Relaxed structures from a DFT study of interstitial O at the metastable form of the coincidence interface of Si-terminated NiSi2(111) with O-terminated α-quartz SiO2(0001)

They can include metastable forms and reference structures, such as a clean host or a free molecule. Learned potentials proposed many of the starting structures, and made any amorphous part.

A periodic cell (Ni37O49Si94), relaxed in r2SCAN with the first 33 atoms held:
180
Lattice="9.52 3.2978 0 -7.616 6.5957 0 -0.1649 -0.3403 27.5244" pbc="T T T"
Si -4.725 6.438 22.574
Si 0.007 7.894 22.567
Si -1.216 3.281 22.749
Si 3.422 4.505 22.912
O 3.299 1.285 23.177
O 0.062 6.481 23.345
O -1.65 4.631 23.546
O 7.673 2.518 23.643
O -0.281 2.346 23.702
O 2.869 5.795 23.733
O -5.008 5.403 23.787
O 3.897 3.492 24.135
Si -0.904 5.771 24.498
Si 3.814 1.872 24.638
Si 0.181 2.374 25.287
Si 2.185 5.782 25.254
Si 0.182 8.958 25.283
Si -5.48 5.61 25.359
Si 5.989 5.664 25.499
Ni -1.783 7.681 25.869
Ni 2.107 1.283 26.104
Ni 4.049 4.513 26.11
Ni 0.314 4.602 26.08
Ni -1.708 1.211 26.214
Ni 2.094 7.889 26.163
Ni -3.618 4.494 26.277
Si 0.221 0.179 26.719
Si 5.904 3.304 26.705
Si 3.986 6.716 26.737
Si 2.149 3.438 26.804
Si -1.619 3.474 26.782
Si -3.626 6.698 26.785
Si 0.19 6.78 26.765
Si -1.544 8.113 0.687
Si 2.302 1.569 0.826
Si 4.206 4.796 0.812
Si 0.428 4.862 0.814
Si -1.509 1.555 0.891
Si -3.368 4.88 0.93
Si 2.289 8.156 0.862
Ni 6.112 3.696 1.607
Ni 4.218 7.013 1.598
Ni 0.367 7.059 1.641
Ni 0.396 0.462 1.657
Ni 2.314 3.75 1.685
Ni -1.462 3.752 1.677
Ni -3.414 7.071 1.675
Si 6.127 5.918 2.346
Si 0.421 2.644 2.401
Si 4.209 2.647 2.401
Si -5.318 5.936 2.357
Si -1.507 5.959 2.398
Si 2.286 5.957 2.351
Si 0.4 9.238 2.378
Si 6.114 3.709 3.921
Si 0.378 7.031 3.941
Si 4.202 7.019 3.918
Si 0.4 0.433 3.96
Si -1.489 3.73 3.964
Si 2.315 3.727 3.966
Si -3.404 7.042 3.96
Ni 0.419 2.624 4.739
Ni 4.219 2.631 4.749
Ni -5.308 5.919 4.696
Ni -1.515 5.927 4.744
Ni 2.284 5.937 4.689
Ni 6.111 5.911 4.673
Ni 0.401 9.216 4.729
Si 4.194 4.836 5.449
Si -1.502 1.529 5.46
Si 2.32 1.515 5.5
Si -3.415 4.806 5.477
Si 0.397 4.827 5.484
Si -1.504 8.121 5.516
Si 2.314 8.12 5.478
Si -5.295 5.911 7.046
Si 2.284 5.916 7.028
Si 6.101 5.894 7.009
Si 0.419 2.605 7.059
Si 4.218 2.606 7.076
Si -1.524 5.921 7.069
Si 0.41 9.191 7.065
Ni 4.176 4.819 7.738
Ni -1.502 1.51 7.753
Ni 2.33 1.504 7.814
Ni -3.42 4.777 7.79
Ni 0.383 4.815 7.79
Ni -1.503 8.103 7.848
Ni 2.336 8.098 7.786
Si -1.515 3.697 8.548
Si 6.094 3.726 8.529
Si 0.423 0.413 8.558
Si 2.293 3.703 8.593
Si -3.4 6.981 8.632
Si 0.411 7.025 8.576
Si 4.213 6.976 8.626
Si -1.455 1.5 10.104
Si 4.153 4.748 10.1
Si 0.351 4.857 10.15
Si -3.418 4.74 10.182
Si 2.359 8.114 10.177
Si 2.439 1.53 10.304
Si -1.571 8.166 10.362
Ni 6.147 3.838 10.734
Ni 0.458 0.413 10.793
Ni -1.507 3.676 10.802
Ni 2.173 3.8 10.843
Ni 0.438 7.079 10.806
Ni -3.355 6.851 10.885
Ni 4.212 6.97 10.908
Ni 4.177 2.639 11.406
Si 0.407 9.247 11.518
Si 0.408 2.578 11.591
Si -5.308 5.908 11.618
Si 2.202 5.954 11.611
Si -1.382 5.923 11.656
Si 6.141 5.902 11.714
Ni 4.064 4.942 12.47
O 7.705 2.881 13.114
Si -1.375 3.01 13.115
Si 3.73 2.908 13.554
Si -0.872 5.204 13.865
Si 3.942 6.415 14.025
Si 8.137 4.133 14.062
O 2.321 2.971 14.428
O 2.942 7.648 14.413
O 4.663 1.937 14.507
O 0.634 5.057 14.526
O 0.008 0.296 14.73
O -1.704 6.165 14.858
O 5.22 6.547 15.025
O 6.923 4.309 15.135
Si 1.493 3.972 15.395
Si 2.266 8.759 15.422
Si -2.529 7.367 15.552
Si 6.176 5.535 15.885
O 0.893 8.154 16.015
O -3.816 6.646 16.202
O 0.469 3.1 16.32
O 2.575 4.814 16.297
O -2.205 3.208 16.478
O -6.253 5.771 16.628
O -1.625 8.008 16.731
O 5.203 4.79 16.921
Si -0.82 3.285 17.308
Si -4.861 6.171 17.321
Si -0.124 8.267 17.269
Si 3.694 4.7 17.486
O -0.687 4.753 17.932
O 7.555 3.114 17.987
O -4.393 4.84 18.136
O 3.53 3.27 18.189
O 2.497 0.805 18.328
O 0.311 7.15 18.353
O -0.91 2.163 18.456
O 3.547 5.951 18.488
Si -0.254 5.818 19.059
Si 3.01 2.086 19.155
Si 7.934 4.164 19.154
Si 4.272 7.226 19.183
O 3.083 8.133 19.756
O 1.723 2.647 19.947
O -1.599 6.189 19.861
O 6.602 4.524 20.014
O 0.927 5.192 19.981
O -0.482 0.267 20.143
O 4.246 1.635 20.093
O -4.248 3.439 20.352
Si 2.311 9.026 20.84
Si 1.126 3.836 20.858
Si -2.458 7.125 20.851
Si 5.882 5.458 21.133
O -0.353 3.505 21.402
O -3.454 6.092 21.626
O 1.312 8.033 21.636
O -6.104 6.494 21.736
O -1.4 7.96 21.757
O 4.65 4.73 21.895
O 2.155 3.986 22.08
O -2.584 2.571 22.276

A periodic cell (Ni37O49Si94), relaxed in r2SCAN with the first 33 atoms held:
180
Lattice="9.52 3.2978 0 -7.616 6.5957 0 -0.1649 -0.3403 27.5244" pbc="T T T"
Si -4.725 6.438 22.574
Si 0.007 7.894 22.567
Si -1.216 3.281 22.749
Si 3.422 4.505 22.912
O 3.299 1.285 23.177
O 0.062 6.481 23.345
O -1.65 4.631 23.546
O 7.673 2.518 23.643
O -0.281 2.346 23.702
O 2.869 5.795 23.733
O -5.008 5.403 23.787
O 3.897 3.492 24.135
Si -0.904 5.771 24.498
Si 3.814 1.872 24.638
Si 0.181 2.374 25.287
Si 2.185 5.782 25.254
Si 0.182 8.958 25.283
Si -5.48 5.61 25.359
Si 5.989 5.664 25.499
Ni -1.783 7.681 25.869
Ni 2.107 1.283 26.104
Ni 4.049 4.513 26.11
Ni 0.314 4.602 26.08
Ni -1.708 1.211 26.214
Ni 2.094 7.889 26.163
Ni -3.618 4.494 26.277
Si 0.221 0.179 26.719
Si 5.904 3.304 26.705
Si 3.986 6.716 26.737
Si 2.149 3.438 26.804
Si -1.619 3.474 26.782
Si -3.626 6.698 26.785
Si 0.19 6.78 26.765
Si -1.55 8.119 0.688
Si 2.296 1.578 0.827
Si 4.198 4.803 0.814
Si 0.422 4.87 0.815
Si -1.518 1.565 0.892
Si -3.375 4.888 0.931
Si 2.284 8.165 0.864
Ni 6.103 3.704 1.607
Ni 4.211 7.021 1.601
Ni 0.362 7.068 1.643
Ni 0.389 0.474 1.659
Ni -1.469 3.761 1.68
Ni 2.306 3.758 1.691
Ni -3.422 7.08 1.677
Si 6.121 5.926 2.349
Si 0.413 2.655 2.411
Si 4.2 2.655 2.407
Si -5.327 5.946 2.359
Si -1.515 5.969 2.4
Si 2.279 5.966 2.357
Si 0.392 9.249 2.38
Si 6.1 3.723 3.923
Si 0.368 7.047 3.944
Si 4.192 7.034 3.924
Si 0.385 0.453 3.964
Si -1.499 3.746 3.97
Si 2.303 3.742 3.974
Si -3.418 7.056 3.964
Ni -5.327 5.936 4.699
Ni -1.528 5.945 4.746
Ni 6.103 5.924 4.678
Ni 2.273 5.955 4.697
Ni 0.386 9.235 4.729
Ni 0.405 2.645 4.757
Ni 4.206 2.645 4.758
Si -1.514 1.543 5.476
Si 2.305 1.531 5.512
Si -3.43 4.823 5.475
Si 0.382 4.852 5.496
Si 4.183 4.851 5.452
Si -1.515 8.138 5.524
Si 2.295 8.139 5.486
Si 2.267 5.944 7.038
Si 6.089 5.913 7.017
Si 0.401 2.634 7.078
Si 4.201 2.625 7.086
Si -5.319 5.935 7.051
Si -1.544 5.948 7.075
Si 0.389 9.214 7.066
Ni 4.164 4.841 7.74
Ni -1.516 1.527 7.775
Ni 2.311 1.525 7.831
Ni -3.444 4.8 7.783
Ni 0.364 4.857 7.806
Ni 2.305 8.127 7.794
Ni -1.518 8.126 7.855
Si 6.075 3.742 8.55
Si 0.41 0.434 8.584
Si -1.534 3.725 8.551
Si 2.275 3.73 8.588
Si -3.41 7.002 8.643
Si 4.181 7.003 8.612
Si 0.387 7.066 8.626
Si -1.48 1.507 10.121
Si 4.142 4.753 10.088
Si -3.447 4.761 10.168
Si 0.328 4.914 10.165
Si 2.318 8.154 10.188
Si 2.417 1.546 10.318
Si -1.588 8.181 10.404
Ni 0.437 0.44 10.827
Ni -1.529 3.713 10.803
Ni 2.152 3.838 10.829
Ni 6.122 3.836 10.768
Ni -3.369 6.859 10.898
Ni 4.176 6.989 10.881
Ni 0.41 7.142 10.88
Ni 4.145 2.64 11.421
Si 0.414 2.616 11.586
Si -5.32 5.919 11.618
Si 2.182 5.989 11.611
Si 7.965 2.739 11.691
Si -1.397 5.927 11.695
Si 6.073 5.913 11.658
Ni 4.015 4.946 12.434
Si -1.467 2.852 12.97
Si 3.653 2.962 13.549
Si 8.041 3.924 13.754
Si -0.858 5.425 13.942
Si 3.937 6.299 14.067
O -1.598 3.973 14.166
O 2.208 2.978 14.358
O -0.139 0.049 14.502
O 0.659 5.136 14.51
O 2.923 7.5 14.469
O 4.597 2.134 14.616
O -1.508 6.572 14.842
O 6.876 4.159 14.904
O 5.218 6.399 15.054
Si 1.435 3.982 15.368
Si 2.241 8.674 15.387
Si -2.505 7.564 15.613
Si 6.17 5.304 15.822
O 0.925 8.092 16.113
O -3.716 6.671 16.193
O 0.415 3.102 16.284
O 2.554 4.755 16.279
O -6.21 5.881 16.461
O -2.249 2.875 16.594
O 5.168 4.521 16.805
O -1.643 8.183 16.833
Si -4.846 6.215 17.244
Si -0.851 3.224 17.308
Si -0.112 8.293 17.341
Si 3.693 4.639 17.447
O -0.816 4.749 17.839
O 7.675 3.154 18.012
O -4.418 4.893 18.09
O 2.468 0.839 18.248
O 3.458 3.304 18.289
O 3.639 5.971 18.348
O 0.229 7.127 18.406
O -0.783 2.199 18.556
Si -0.296 5.731 19.018
Si 4.272 7.243 19.123
Si 3.007 2.038 19.173
Si 7.991 4.205 19.198
O 3.042 8.105 19.702
O 0.933 5.035 19.827
O -1.576 6.054 19.935
O 4.288 1.531 20.018
O 6.618 4.571 19.992
O 1.755 2.503 20.067
O -0.495 0.263 20.228
O -4.276 3.453 20.317
Si 1.135 3.773 20.842
Si -2.432 7.063 20.85
Si 2.315 8.987 20.837
Si 5.872 5.485 21.115
O -0.345 3.503 21.41
O 1.329 7.995 21.649
O -3.439 6.076 21.658
O -6.08 6.445 21.709
O -1.386 7.948 21.73
O 4.653 4.743 21.893
O 2.154 4.028 22.057
O -2.594 2.598 22.261

A periodic cell (Ni37O49Si94), relaxed in r2SCAN with the first 33 atoms held:
180
Lattice="9.52 3.2978 0 -7.616 6.5957 0 -0.1649 -0.3403 27.5244" pbc="T T T"
Si -4.725 6.438 22.574
Si 0.007 7.894 22.567
Si -1.216 3.281 22.749
Si 3.422 4.505 22.912
O 3.299 1.285 23.177
O 0.062 6.481 23.345
O -1.65 4.631 23.546
O 7.673 2.518 23.643
O -0.281 2.346 23.702
O 2.869 5.795 23.733
O -5.008 5.403 23.787
O 3.897 3.492 24.135
Si -0.904 5.771 24.498
Si 3.814 1.872 24.638
Si 0.181 2.374 25.287
Si 2.185 5.782 25.254
Si 0.182 8.958 25.283
Si -5.48 5.61 25.359
Si 5.989 5.664 25.499
Ni -1.783 7.681 25.869
Ni 2.107 1.283 26.104
Ni 4.049 4.513 26.11
Ni 0.314 4.602 26.08
Ni -1.708 1.211 26.214
Ni 2.094 7.889 26.163
Ni -3.618 4.494 26.277
Si 0.221 0.179 26.719
Si 5.904 3.304 26.705
Si 3.986 6.716 26.737
Si 2.149 3.438 26.804
Si -1.619 3.474 26.782
Si -3.626 6.698 26.785
Si 0.19 6.78 26.765
Si -1.54 8.15 0.688
Si 2.305 1.613 0.824
Si 4.206 4.842 0.812
Si 0.432 4.907 0.815
Si -1.502 1.609 0.892
Si -3.365 4.933 0.931
Si 2.294 8.208 0.861
Ni 6.117 3.748 1.599
Ni 0.376 7.11 1.641
Ni 4.22 7.068 1.601
Ni 0.402 0.52 1.665
Ni -1.459 3.808 1.683
Ni 2.317 3.8 1.687
Ni -3.41 7.127 1.684
Si 6.131 5.973 2.342
Si 0.425 2.705 2.413
Si 4.215 2.708 2.407
Si -5.314 5.996 2.361
Si -1.5 6.019 2.401
Si 2.293 6.011 2.357
Si 0.405 9.296 2.374
Si 6.123 3.801 3.914
Si 0.392 7.123 3.941
Si 4.21 7.112 3.923
Si 0.408 0.533 3.968
Si -1.48 3.828 3.971
Si 2.322 3.818 3.969
Si -3.397 7.138 3.971
Ni -5.303 6.017 4.712
Ni -1.501 6.031 4.746
Ni 2.296 6.027 4.696
Ni 6.12 6.005 4.667
Ni 0.408 9.316 4.716
Ni 0.424 2.731 4.76
Ni 4.232 2.738 4.758
Si -1.498 1.626 5.464
Si 2.331 1.624 5.502
Si -3.402 4.908 5.466
Si 0.406 4.94 5.505
Si 4.209 4.944 5.463
Si -1.489 8.23 5.521
Si 2.313 8.219 5.474
Si 6.119 6.038 7.011
Si 2.293 6.06 7.041
Si 8.037 2.734 7.055
Si 0.428 2.752 7.082
Si 4.237 2.755 7.084
Si -5.288 6.049 7.063
Si -1.503 6.074 7.078
Ni -1.499 1.641 7.752
Ni 2.348 1.653 7.817
Ni -3.395 4.926 7.769
Ni 0.395 4.976 7.819
Ni 4.203 4.982 7.752
Ni 2.328 8.239 7.773
Ni -1.479 8.263 7.846
Si 0.432 0.553 8.54
Si -1.5 3.839 8.55
Si 2.311 3.861 8.591
Si 6.108 3.871 8.593
Si -3.369 7.13 8.607
Si 0.418 7.194 8.646
Si 4.227 7.178 8.638
Si -1.486 1.647 10.098
Si 4.159 4.977 10.054
Si -3.373 4.954 10.194
Si 0.372 5.051 10.19
Si 2.348 8.332 10.2
Si 2.475 1.71 10.292
Si -1.521 8.379 10.397
Ni 0.458 0.616 10.752
Ni -1.496 3.831 10.79
Ni 2.23 3.983 10.832
Ni 6.085 4.017 10.832
Ni -3.268 7.057 10.834
Ni 0.458 7.285 10.906
Ni 4.239 7.294 10.904
Si 0.435 2.757 11.546
Ni 4.147 2.725 11.645
Si 2.266 6.152 11.632
Si 8.018 2.914 11.683
Si -1.356 6.066 11.736
Si -5.274 6.221 11.729
Si -3.386 2.82 11.762
Ni 4.144 5.157 12.289
Si -1.361 3.004 13.072
O -5.045 6.855 13.253
Si 3.322 1.746 13.515
Si 8.075 4.01 13.782
Si -0.798 5.084 13.882
Si 3.974 6.331 14.053
O 2.228 2.636 14.39
O 3.028 7.608 14.386
O 0.733 4.894 14.48
O -0.166 0.088 14.581
O 4.54 1.441 14.575
O 6.816 4.134 14.836
O -1.689 5.796 15.02
O 5.199 6.374 15.117
Si 1.557 3.757 15.333
Si 2.546 8.825 15.368
Si -2.286 7.156 15.661
Si 6.196 5.278 15.808
O -5.689 6.159 16.091
O 2.704 4.588 16.159
O -1.068 8.028 16.25
O -2.123 2.88 16.393
O 0.524 3.009 16.357
O 1.559 8.189 16.471
O 5.285 4.514 16.894
O -3.231 6.682 16.875
Si -0.806 3.16 17.286
Si -4.68 6.172 17.344
Si 0.159 8.232 17.27
Si 3.751 4.491 17.412
O -0.794 4.657 17.877
O 7.575 3.056 18.011
O -4.564 4.697 18.001
O 3.493 3.088 18.142
O 2.398 0.649 18.428
O 3.571 5.757 18.4
O 0.24 7.048 18.351
O -0.877 2.113 18.507
Si -0.304 5.693 19.017
Si 4.213 7.07 19.106
Si 2.987 1.955 19.174
Si 7.966 4.102 19.177
O 3.03 7.94 19.752
O 0.922 5.064 19.876
O -1.593 6.058 19.908
O 1.753 2.548 20.015
O -0.433 0.176 20.124
O 4.269 1.53 20.06
O 6.646 4.445 20.061
O -4.24 3.348 20.246
Si 1.137 3.779 20.847
Si 2.342 8.926 20.819
Si -2.432 7.052 20.855
Si 5.894 5.426 21.116
O -0.342 3.483 21.409
O -3.426 6.062 21.678
O -6.058 6.419 21.673
O -1.379 7.938 21.725
O 1.335 7.997 21.67
O 4.658 4.727 21.903
O 2.156 4.007 22.067
O -2.593 2.596 22.26

A periodic cell (Ni37O49Si94), relaxed in r2SCAN with the first 33 atoms held:
180
Lattice="9.52 3.2978 0 -7.616 6.5957 0 -0.1649 -0.3403 27.5244" pbc="T T T"
Si -4.725 6.438 22.574
Si 0.007 7.894 22.567
Si -1.216 3.281 22.749
Si 3.422 4.505 22.912
O 3.299 1.285 23.177
O 0.062 6.481 23.345
O -1.65 4.631 23.546
O 7.673 2.518 23.643
O -0.281 2.346 23.702
O 2.869 5.795 23.733
O -5.008 5.403 23.787
O 3.897 3.492 24.135
Si -0.904 5.771 24.498
Si 3.814 1.872 24.638
Si 0.181 2.374 25.287
Si 2.185 5.782 25.254
Si 0.182 8.958 25.283
Si -5.48 5.61 25.359
Si 5.989 5.664 25.499
Ni -1.783 7.681 25.869
Ni 2.107 1.283 26.104
Ni 4.049 4.513 26.11
Ni 0.314 4.602 26.08
Ni -1.708 1.211 26.214
Ni 2.094 7.889 26.163
Ni -3.618 4.494 26.277
Si 0.221 0.179 26.719
Si 5.904 3.304 26.705
Si 3.986 6.716 26.737
Si 2.149 3.438 26.804
Si -1.619 3.474 26.782
Si -3.626 6.698 26.785
Si 0.19 6.78 26.765
Si -1.532 8.097 0.691
Si 2.315 1.551 0.827
Si 0.445 4.847 0.817
Si 4.219 4.78 0.814
Si -1.489 1.536 0.894
Si -3.349 4.856 0.931
Si 2.31 8.142 0.863
Ni 6.13 3.677 1.607
Ni 0.39 7.042 1.646
Ni 4.24 6.993 1.608
Ni 0.415 0.444 1.677
Ni -1.442 3.731 1.685
Ni 2.332 3.73 1.696
Ni -3.398 7.044 1.677
Si 0.442 2.623 2.422
Si 4.23 2.619 2.402
Si -5.3 5.912 2.37
Si -1.483 5.939 2.401
Si 2.308 5.937 2.364
Si 6.152 5.891 2.355
Si 0.42 9.216 2.392
Si 6.146 3.667 3.927
Si 0.418 6.999 3.948
Si 4.243 6.982 3.93
Si 0.427 0.404 3.979
Si -1.449 3.695 3.977
Si 2.349 3.691 3.98
Si -3.373 6.994 3.965
Ni 4.256 2.576 4.745
Ni -5.283 5.88 4.719
Ni -1.47 5.893 4.749
Ni 2.327 5.907 4.708
Ni 6.16 5.862 4.687
Ni 0.429 9.18 4.749
Ni 0.455 2.597 4.773
Si 4.236 4.782 5.441
Si -1.453 1.48 5.501
Si 2.357 1.475 5.522
Si -3.372 4.766 5.46
Si 0.439 4.801 5.512
Si -1.466 8.075 5.543
Si 2.341 8.084 5.507
Si 6.168 5.821 7.027
Si 4.267 2.524 7.082
Si 0.469 2.559 7.099
Si -5.255 5.862 7.068
Si -1.468 5.868 7.087
Si 2.337 5.868 7.051
Si 0.456 9.125 7.097
Ni 4.236 4.728 7.709
Ni -1.428 1.43 7.803
Ni 2.373 1.452 7.84
Ni -3.365 4.719 7.753
Ni 0.447 4.787 7.828
Ni 2.374 8.05 7.827
Ni -1.46 8.032 7.88
Si -1.452 3.641 8.537
Si 4.267 6.902 8.534
Si 2.341 3.643 8.625
Si 6.153 3.651 8.581
Si 0.505 0.341 8.658
Si -3.36 6.9 8.662
Si 0.462 6.991 8.678
Si 4.221 4.607 10.04
Si -3.376 4.658 10.146
Si -1.371 1.384 10.159
Si 0.424 4.838 10.211
Si 2.466 1.447 10.345
Si 2.444 8.041 10.259
Si -1.531 8.057 10.411
Ni 4.303 6.79 10.741
Ni -1.433 3.626 10.766
Ni 6.219 3.718 10.811
Ni 0.551 0.311 10.921
Ni 2.23 3.753 10.895
Ni -3.36 6.72 10.919
Ni 0.499 7.068 10.937
Ni 4.216 2.499 11.399
Si 0.468 2.52 11.629
Si 6.226 5.836 11.647
Si -1.36 5.875 11.683
Si 2.33 5.925 11.709
Si 8.07 2.686 11.822
Si -5.216 5.613 11.857
Ni 4.301 4.721 12.305
Si -1.363 3.035 13.033
O 2.989 6.102 13.276
Si 3.662 2.835 13.517
Si 7.943 4.11 13.79
Si 3.948 7.388 13.775
Si -1.001 5.175 13.895
O 4.512 1.785 14.443
O 2.313 3.126 14.432
O 0.489 5.103 14.574
O 5.184 6.68 14.59
O 6.608 4.316 14.745
O -0.303 0.491 14.77
O 2.984 8.113 14.84
O -1.972 5.991 14.892
Si 1.366 4.015 15.417
Si 5.972 5.601 15.532
Si -2.778 7.234 15.538
Si 2.026 9.102 15.655
O 0.647 8.367 16.045
O -4.155 6.621 16.116
O -2.343 3.121 16.248
O 0.321 3.076 16.249
O 2.316 4.819 16.449
O 4.957 4.928 16.58
O -1.869 7.869 16.714
O -6.651 6.246 16.954
Si -1.016 3.092 17.186
Si -0.367 8.1 17.27
Si 3.603 4.695 17.423
Si -5.086 6.232 17.375
O -4.654 4.774 17.959
O 0.176 6.776 18.01
O -1.122 1.79 18.122
O 3.625 3.224 18.086
O -0.971 4.404 18.117
O 7.229 2.741 18.298
O 2.68 0.754 18.505
O 3.548 5.826 18.566
Si -0.414 5.643 18.988
Si 7.81 3.986 19.143
Si 3.088 2.151 19.171
Si 4.21 7.177 19.155
O -1.68 6.275 19.765
O 3.039 8.077 19.772
O 1.751 2.734 19.864
O 6.58 4.529 20.044
O 0.806 5.192 19.96
O -0.493 0.252 20.099
O 4.275 1.794 20.203
O -4.224 3.477 20.288
Si 1.115 3.856 20.835
Si -2.474 7.176 20.839
Si 2.302 9.027 20.833
Si 5.869 5.502 21.121
O -0.343 3.463 21.401
O -3.461 6.123 21.603
O 1.311 8.045 21.647
O -6.104 6.492 21.723
O -1.387 7.946 21.76
O 4.635 4.79 21.897
O 2.156 4.01 22.052
O -2.601 2.611 22.271

A periodic cell (Ni37O49Si94), relaxed in r2SCAN with the first 33 atoms held:
180
Lattice="9.52 3.2978 0 -7.616 6.5957 0 -0.1649 -0.3403 27.5244" pbc="T T T"
Si -4.725 6.438 22.574
Si 0.007 7.894 22.567
Si -1.216 3.281 22.749
Si 3.422 4.505 22.912
O 3.299 1.285 23.177
O 0.062 6.481 23.345
O -1.65 4.631 23.546
O 7.673 2.518 23.643
O -0.281 2.346 23.702
O 2.869 5.795 23.733
O -5.008 5.403 23.787
O 3.897 3.492 24.135
Si -0.904 5.771 24.498
Si 3.814 1.872 24.638
Si 0.181 2.374 25.287
Si 2.185 5.782 25.254
Si 0.182 8.958 25.283
Si -5.48 5.61 25.359
Si 5.989 5.664 25.499
Ni -1.783 7.681 25.869
Ni 2.107 1.283 26.104
Ni 4.049 4.513 26.11
Ni 0.314 4.602 26.08
Ni -1.708 1.211 26.214
Ni 2.094 7.889 26.163
Ni -3.618 4.494 26.277
Si 0.221 0.179 26.719
Si 5.904 3.304 26.705
Si 3.986 6.716 26.737
Si 2.149 3.438 26.804
Si -1.619 3.474 26.782
Si -3.626 6.698 26.785
Si 0.19 6.78 26.765
Si -1.539 8.145 0.687
Si 2.305 1.608 0.827
Si 4.21 4.832 0.813
Si 0.434 4.901 0.815
Si -1.502 1.601 0.892
Si -3.36 4.924 0.93
Si 2.295 8.197 0.864
Ni 6.119 3.74 1.604
Ni 0.374 7.104 1.643
Ni 4.228 7.056 1.592
Ni 0.401 0.508 1.661
Ni -1.456 3.8 1.681
Ni 2.319 3.794 1.692
Ni -3.411 7.118 1.673
Si 6.136 5.965 2.346
Si 0.426 2.694 2.409
Si 4.217 2.695 2.403
Si -5.312 5.983 2.355
Si -1.502 6.011 2.4
Si 2.296 6.007 2.35
Si 0.406 9.288 2.382
Si 6.126 3.786 3.919
Si 0.39 7.11 3.943
Si 4.219 7.096 3.914
Si 0.407 0.515 3.965
Si -1.477 3.812 3.97
Si 2.326 3.806 3.974
Si -3.397 7.121 3.959
Ni 4.234 2.713 4.75
Ni -5.3 5.998 4.692
Ni -1.51 6.018 4.745
Ni 2.305 6.026 4.685
Ni 6.128 5.99 4.675
Ni 0.409 9.3 4.732
Ni 0.426 2.71 4.755
Si 4.212 4.92 5.447
Si -1.492 1.612 5.476
Si 2.332 1.599 5.498
Si -3.405 4.891 5.477
Si 0.41 4.928 5.476
Si -1.491 8.213 5.531
Si 2.322 8.211 5.484
Si -5.281 6.021 7.042
Si 2.311 6.045 7.025
Si 6.124 6.003 7.014
Si 0.43 2.73 7.074
Si 4.239 2.718 7.077
Si 8.037 2.717 7.067
Si -1.513 6.048 7.074
Ni 4.202 4.933 7.731
Ni -1.486 1.625 7.779
Ni 2.349 1.616 7.805
Ni -3.406 4.89 7.791
Ni 0.408 4.969 7.769
Ni 2.345 8.229 7.796
Ni -1.485 8.233 7.873
Si -1.483 3.831 8.546
Si 0.441 0.544 8.579
Si 2.309 3.827 8.558
Si 6.111 3.851 8.583
Si -3.379 7.097 8.634
Si 4.217 7.1 8.614
Si 0.428 7.175 8.616
Si -1.463 1.64 10.135
Si 4.183 4.872 10.069
Si 0.379 5.073 10.119
Si -3.405 4.859 10.18
Si 2.361 8.278 10.192
Si 2.45 1.654 10.273
Si -1.557 8.328 10.405
Ni 0.468 0.575 10.821
Ni -1.431 3.846 10.801
Ni 2.187 3.961 10.787
Ni 6.157 3.999 10.824
Ni -3.346 6.967 10.886
Ni 4.202 7.096 10.886
Ni 0.451 7.286 10.878
Ni 4.167 2.736 11.365
Si 0.439 2.75 11.452
Si -5.295 6.032 11.622
Si 2.208 6.101 11.616
Si 8.01 2.876 11.694
Si -1.362 6.088 11.672
Si 6.065 6.082 11.742
Ni 4.01 4.974 12.405
Si -1.667 3.408 13.074
Si 3.669 2.917 13.493
O -0.89 2.085 13.692
Si 8.152 3.829 13.852
Si -0.881 5.402 13.891
Si 3.946 6.171 14.13
O 2.216 2.947 14.297
O -0.097 -0.169 14.565
O 4.585 2.037 14.554
O 0.586 5.041 14.566
O 2.929 7.329 14.605
O 6.857 4.004 14.864
O -1.641 6.37 14.918
O 5.251 6.28 15.081
Si 1.477 3.921 15.358
Si 2.215 8.486 15.497
Si -2.592 7.473 15.596
Si 6.24 5.189 15.797
O 0.847 7.932 16.137
O 2.67 4.703 16.19
O -3.868 6.662 16.165
O -2.104 2.826 16.38
O 0.544 3.06 16.375
O -6.302 5.721 16.622
O -1.724 8.091 16.817
O 5.276 4.474 16.873
Si -0.808 3.169 17.282
Si -4.901 6.15 17.287
Si -0.198 8.21 17.343
Si 3.755 4.582 17.422
O -0.839 4.685 17.838
O 7.614 3.088 17.972
O -4.378 4.845 18.106
O 3.456 3.238 18.233
O 2.435 0.773 18.297
O 3.663 5.913 18.323
O 0.146 7.09 18.448
O -0.866 2.14 18.52
Si -0.334 5.667 19.029
Si 4.317 7.167 19.119
Si 3.009 1.999 19.165
Si 7.978 4.114 19.169
O 0.924 5.003 19.814
O 3.097 7.998 19.755
O 4.302 1.5 19.997
O 6.65 4.442 20.05
O -1.607 5.97 19.96
O -0.429 0.18 20.113
O 1.772 2.495 20.064
O -4.195 3.363 20.271
Si 1.14 3.756 20.842
Si -2.43 7.032 20.847
Si 2.347 8.939 20.824
Si 5.906 5.415 21.123
O -0.341 3.483 21.407
O -3.443 6.063 21.666
O -6.075 6.439 21.698
O -1.377 7.925 21.709
O 1.331 7.997 21.654
O 4.658 4.723 21.896
O 2.154 4.03 22.055
O -2.582 2.571 22.27
